Relaxed structures from a DFT study of the reaction GaCl3(g) → GaCl2* + Cl* (dissociative adsorption) at the two atoms of one dimer (bare Si and bare Si) on otherwise Cl-covered Si(001)-2×1

They can include metastable forms and reference structures, such as a clean host or a free molecule. Learned potentials proposed many of the starting structures, and made any amorphous part.

A slab (Cl17GaH32Si112), relaxed in r2SCAN+rVV10 with the first 64 atoms held:
162
Lattice="15.3748 0 0 0 15.3748 0 0 0 27.5" pbc="T T F"
H 1.922 0.789 6
H 5.766 0.789 6
H 9.609 0.789 6
H 13.453 0.789 6
H 1.922 3.055 6
H 5.766 3.055 6
H 9.609 3.055 6
H 13.453 3.055 6
H 1.922 4.633 6
H 5.766 4.633 6
H 9.609 4.633 6
H 13.453 4.633 6
H 1.922 6.899 6
H 5.766 6.899 6
H 9.609 6.899 6
H 13.453 6.899 6
H 1.922 8.476 6
H 5.766 8.476 6
H 9.609 8.476 6
H 13.453 8.476 6
H 1.922 10.742 6
H 5.766 10.742 6
H 9.609 10.742 6
H 13.453 10.742 6
H 1.922 12.32 6
H 5.766 12.32 6
H 9.609 12.32 6
H 13.453 12.32 6
H 1.922 14.586 6
H 5.766 14.586 6
H 9.609 14.586 6
H 13.453 14.586 6
Si 1.922 1.922 6.968
Si 5.766 1.922 6.968
Si 9.609 1.922 6.968
Si 13.453 1.922 6.968
Si 1.922 5.766 6.968
Si 5.766 5.766 6.968
Si 9.609 5.766 6.968
Si 13.453 5.766 6.968
Si 1.922 9.609 6.968
Si 5.766 9.609 6.968
Si 9.609 9.609 6.968
Si 13.453 9.609 6.968
Si 1.922 13.453 6.968
Si 5.766 13.453 6.968
Si 9.609 13.453 6.968
Si 13.453 13.453 6.968
Si 0 1.922 8.327
Si 3.844 1.922 8.327
Si 7.687 1.922 8.327
Si 11.531 1.922 8.327
Si 0 5.766 8.327
Si 3.844 5.766 8.327
Si 7.687 5.766 8.327
Si 11.531 5.766 8.327
Si 0 9.609 8.327
Si 3.844 9.609 8.327
Si 7.687 9.609 8.327
Si 11.531 9.609 8.327
Si 0 13.453 8.327
Si 3.844 13.453 8.327
Si 7.687 13.453 8.327
Si 11.531 13.453 8.327
Si 3.875 0 9.686
Si 7.658 0 9.684
Si 11.561 -0.001 9.686
Si 15.345 0.001 9.682
Si 3.875 3.844 9.687
Si 7.655 3.842 9.683
Si 11.56 3.842 9.685
Si 15.336 3.846 9.69
Si 3.873 7.686 9.683
Si 7.664 7.688 9.684
Si 11.568 7.687 9.683
Si 15.342 7.687 9.684
Si 3.872 11.531 9.683
Si 7.656 11.532 9.679
Si 11.568 11.534 9.678
Si 15.339 11.529 9.687
Si 9.614 11.537 10.946
Si 1.922 0.001 10.964
Si 9.606 0.006 10.97
Si 1.919 3.845 10.964
Si 9.606 3.842 10.961
Si 1.921 7.685 10.963
Si 9.617 7.682 10.962
Si 1.92 11.529 10.963
Si 5.769 0.003 11.121
Si 13.456 0.003 11.116
Si 5.768 3.847 11.125
Si 13.443 3.856 11.131
Si 5.768 7.681 11.111
Si 13.456 7.684 11.124
Si 5.767 11.529 11.115
Si 13.447 11.519 11.129
Si 1.921 1.923 12.286
Si 9.612 1.926 12.293
Si 1.919 5.766 12.289
Si 9.644 5.759 12.285
Si 1.92 9.607 12.285
Si 9.668 9.621 12.262
Si 9.616 13.448 12.28
Si 1.92 13.452 12.284
Si 5.769 1.924 12.523
Si 13.452 1.924 12.514
Si 5.773 5.774 12.525
Si 13.415 5.776 12.54
Si 5.76 9.601 12.505
Si 13.425 9.596 12.533
Si 5.761 13.448 12.514
Si 13.461 13.453 12.506
Si 7.808 9.577 13.698
Si 0.092 1.924 13.767
Si 3.751 1.924 13.767
Si 7.784 1.928 13.779
Si 11.444 1.938 13.773
Si 0.078 5.765 13.759
Si 3.751 5.769 13.772
Si 7.806 5.765 13.755
Si 11.408 5.876 13.822
Si 11.423 9.486 13.815
Si 0.083 9.607 13.759
Si 3.749 9.601 13.77
Si 0.094 13.451 13.769
Si 3.748 13.454 13.766
Si 7.778 13.461 13.768
Si 11.449 13.456 13.755
Si 8.652 7.692 14.826
Si 8.49 11.492 14.844
Si 10.904 11.493 14.937
Si 0.712 0.001 14.98
Si 3.131 0.002 14.979
Si 8.419 0.001 14.985
Si 10.837 0.005 14.978
Si 0.709 3.849 14.978
Si 3.129 3.845 14.98
Si 8.432 3.853 14.979
Si 10.852 3.887 14.966
Si 0.692 7.685 14.972
Si 3.109 7.685 14.986
Si 0.713 11.524 14.978
Si 3.133 11.528 14.973
Si 10.996 7.688 15.338
Cl 7.37 7.728 16.735
Cl 11.533 -0.002 16.916
Cl 0.014 3.843 16.917
Cl 3.837 3.845 16.915
Cl 7.719 3.888 16.918
Cl 11.53 3.869 16.915
Cl 3.77 7.7 16.941
Cl 15.333 7.689 16.897
Cl 0.024 11.527 16.919
Cl 3.862 11.521 16.904
Cl 7.676 11.457 16.907
Cl 11.545 11.572 16.893
Cl 7.716 15.324 16.925
Cl 0.012 15.372 16.916
Cl 3.842 15.37 16.914
Ga 7.815 9.451 18.181
Cl 9.776 9.249 18.901
Cl 6.097 9.64 19.387

A slab (Cl17GaH32Si112), relaxed in r2SCAN+rVV10 with the first 64 atoms held:
162
Lattice="15.3748 0 0 0 15.3748 0 0 0 27.5" pbc="T T F"
H 1.922 0.789 6
H 5.766 0.789 6
H 9.609 0.789 6
H 13.453 0.789 6
H 1.922 3.055 6
H 5.766 3.055 6
H 9.609 3.055 6
H 13.453 3.055 6
H 1.922 4.633 6
H 5.766 4.633 6
H 9.609 4.633 6
H 13.453 4.633 6
H 1.922 6.899 6
H 5.766 6.899 6
H 9.609 6.899 6
H 13.453 6.899 6
H 1.922 8.476 6
H 5.766 8.476 6
H 9.609 8.476 6
H 13.453 8.476 6
H 1.922 10.742 6
H 5.766 10.742 6
H 9.609 10.742 6
H 13.453 10.742 6
H 1.922 12.32 6
H 5.766 12.32 6
H 9.609 12.32 6
H 13.453 12.32 6
H 1.922 14.586 6
H 5.766 14.586 6
H 9.609 14.586 6
H 13.453 14.586 6
Si 1.922 1.922 6.968
Si 5.766 1.922 6.968
Si 9.609 1.922 6.968
Si 13.453 1.922 6.968
Si 1.922 5.766 6.968
Si 5.766 5.766 6.968
Si 9.609 5.766 6.968
Si 13.453 5.766 6.968
Si 1.922 9.609 6.968
Si 5.766 9.609 6.968
Si 9.609 9.609 6.968
Si 13.453 9.609 6.968
Si 1.922 13.453 6.968
Si 5.766 13.453 6.968
Si 9.609 13.453 6.968
Si 13.453 13.453 6.968
Si 0 1.922 8.327
Si 3.844 1.922 8.327
Si 7.687 1.922 8.327
Si 11.531 1.922 8.327
Si 0 5.766 8.327
Si 3.844 5.766 8.327
Si 7.687 5.766 8.327
Si 11.531 5.766 8.327
Si 0 9.609 8.327
Si 3.844 9.609 8.327
Si 7.687 9.609 8.327
Si 11.531 9.609 8.327
Si 0 13.453 8.327
Si 3.844 13.453 8.327
Si 7.687 13.453 8.327
Si 11.531 13.453 8.327
Si 3.875 0 9.686
Si 7.658 0 9.684
Si 11.561 -0.001 9.686
Si 15.345 0.001 9.682
Si 3.875 3.844 9.687
Si 7.655 3.842 9.683
Si 11.56 3.842 9.685
Si 15.336 3.846 9.69
Si 3.873 7.686 9.683
Si 7.664 7.688 9.684
Si 11.568 7.687 9.683
Si 15.342 7.687 9.684
Si 3.872 11.531 9.683
Si 7.656 11.532 9.679
Si 11.568 11.534 9.678
Si 15.339 11.529 9.687
Si 9.614 11.537 10.946
Si 1.922 0.001 10.964
Si 9.606 0.006 10.97
Si 1.919 3.845 10.964
Si 9.606 3.842 10.961
Si 1.921 7.685 10.963
Si 9.617 7.682 10.962
Si 1.92 11.529 10.963
Si 5.769 0.003 11.121
Si 13.456 0.003 11.116
Si 5.768 3.847 11.125
Si 13.443 3.856 11.131
Si 5.768 7.681 11.111
Si 13.456 7.684 11.124
Si 5.767 11.529 11.115
Si 13.447 11.519 11.129
Si 1.921 1.923 12.286
Si 9.612 1.926 12.293
Si 1.919 5.766 12.289
Si 9.644 5.759 12.285
Si 1.92 9.607 12.285
Si 9.668 9.621 12.262
Si 9.617 13.448 12.281
Si 1.92 13.452 12.284
Si 5.769 1.924 12.523
Si 13.453 1.924 12.514
Si 5.773 5.773 12.525
Si 13.415 5.776 12.541
Si 5.76 9.601 12.505
Si 13.426 9.596 12.533
Si 5.761 13.448 12.514
Si 13.461 13.453 12.506
Si 7.808 9.577 13.698
Si 0.092 1.924 13.767
Si 3.751 1.924 13.767
Si 7.784 1.928 13.779
Si 11.444 1.938 13.773
Si 0.078 5.765 13.759
Si 3.751 5.769 13.773
Si 7.806 5.765 13.755
Si 11.408 5.876 13.822
Si 11.423 9.485 13.815
Si 0.083 9.607 13.759
Si 3.749 9.601 13.77
Si 0.094 13.451 13.769
Si 3.748 13.454 13.766
Si 7.778 13.46 13.768
Si 11.449 13.456 13.755
Si 8.652 7.692 14.825
Si 8.49 11.492 14.844
Si 10.904 11.493 14.937
Si 0.712 0.001 14.98
Si 3.131 0.002 14.979
Si 8.419 0.001 14.985
Si 10.837 0.005 14.978
Si 0.709 3.849 14.978
Si 3.129 3.845 14.98
Si 8.432 3.853 14.979
Si 10.852 3.887 14.966
Si 0.692 7.685 14.972
Si 3.109 7.685 14.987
Si 0.713 11.524 14.978
Si 3.133 11.528 14.973
Si 10.996 7.688 15.338
Cl 7.369 7.728 16.734
Cl 0.014 3.843 16.917
Cl 3.837 3.845 16.915
Cl 7.719 3.888 16.918
Cl 11.53 3.869 16.915
Cl 3.77 7.7 16.942
Cl 15.333 7.689 16.897
Cl 0.024 11.528 16.919
Cl 3.862 11.521 16.904
Cl 7.677 11.457 16.907
Cl 11.544 11.572 16.893
Cl 7.716 15.324 16.925
Cl 0.012 15.372 16.916
Cl 3.842 15.37 16.914
Cl 11.533 15.373 16.916
Ga 7.816 9.451 18.181
Cl 9.776 9.246 18.901
Cl 6.099 9.641 19.388
